Relaxed structures: In0.6875Ga0.3125As0.5625P0.4375/In0.4375Al0.5625As on InP(001)

Each layer is strained to the substrate's lattice, and an alloy is one quasirandom cell.

A superlattice of the two layers (Al14As39Ga6In28P9), relaxed in r2SCAN:
96
Lattice="8.3226 0 0 0 8.3226 0 0 0 34.9051" pbc="T T T"
In 8.32 4.227 0.747
In 4.19 8.27 0.7
In 8.277 8.259 0.703
In 4.16 4.212 0.785
P 2.072 4.197 2.224
As 2.084 8.293 2.202
As 6.219 8.176 2.322
As 6.247 4.294 2.363
In 2.101 2.116 3.67
In 6.227 2.055 3.727
In 2.134 6.213 3.782
Ga 6.182 6.255 3.849
As 0.022 1.993 5.219
As 8.234 6.321 5.209
As 4.147 2.093 5.282
P 4.25 6.225 5.271
Ga 0.027 0.004 6.619
Ga 4.195 4.192 6.617
Ga 4.147 8.285 6.564
In 8.294 4.15 6.67
P 2.104 8.306 7.844
P 2.205 4.175 7.922
As 6.226 0.091 7.954
P 6.121 4.071 8.028
In 2.142 2.063 9.349
Ga 6.164 2.119 9.393
In 6.187 6.215 9.407
In 2.14 6.26 9.357
P 4.255 2.079 10.803
As 8.222 2.104 10.786
As 0.018 6.222 10.864
P 4.147 6.245 10.882
In 4.199 0.015 12.29
In 4.151 4.149 12.309
In 8.276 0.01 12.375
In 0.015 4.154 12.44
As 2.113 0.024 13.834
P 2.132 4.145 13.849
As 6.189 4.253 13.947
As 6.196 8.23 13.957
In 2.172 6.211 15.344
In 2.147 2.12 15.37
In 6.188 2.082 15.408
Ga 6.15 6.239 15.398
As 8.229 6.238 16.692
As 0.016 2.087 16.847
P 4.262 6.245 16.886
As 4.156 2.078 17.047
Al 4.197 4.247 18.255
In 8.283 4.212 18.321
Al 4.193 8.237 18.283
In 8.297 8.274 18.312
As 2.202 4.291 19.675
As 2.189 8.199 19.711
As 6.111 4.178 19.79
As 6.136 8.31 19.81
In 2.146 2.1 21.126
Al 6.185 2.096 21.134
Al 2.131 6.226 21.154
Al 6.196 6.23 21.154
As 0 6.144 22.428
As 8.219 2.179 22.509
As 4.165 6.242 22.568
As 4.278 2.08 22.667
Al 8.288 4.19 23.932
In 8.284 8.297 23.943
Al 4.189 4.19 23.952
Al 4.192 8.293 23.953
As 2.086 4.161 25.232
As 2.187 0.004 25.325
As 6.229 4.272 25.345
As 6.125 8.218 25.439
In 2.149 2.107 26.856
In 6.185 2.106 26.852
In 2.145 6.22 26.856
Al 6.192 6.222 26.853
As 8.221 6.242 28.199
As 0.004 2.078 28.312
As 4.282 6.221 28.42
As 4.169 2.093 28.531
Al 4.195 4.186 29.842
In 8.284 4.194 29.804
Al 4.199 8.292 29.82
In 8.281 8.286 29.812
As 2.166 4.263 31.217
As 2.176 8.217 31.214
As 6.141 0.004 31.344
As 6.15 4.154 31.333
Al 2.109 6.238 32.649
In 2.103 2.08 32.683
Al 6.215 2.09 32.7
Al 6.211 6.23 32.668
As 0.003 6.23 33.951
As 4.154 6.216 34.014
As 8.215 2.092 34.118
As 4.266 2.102 34.161
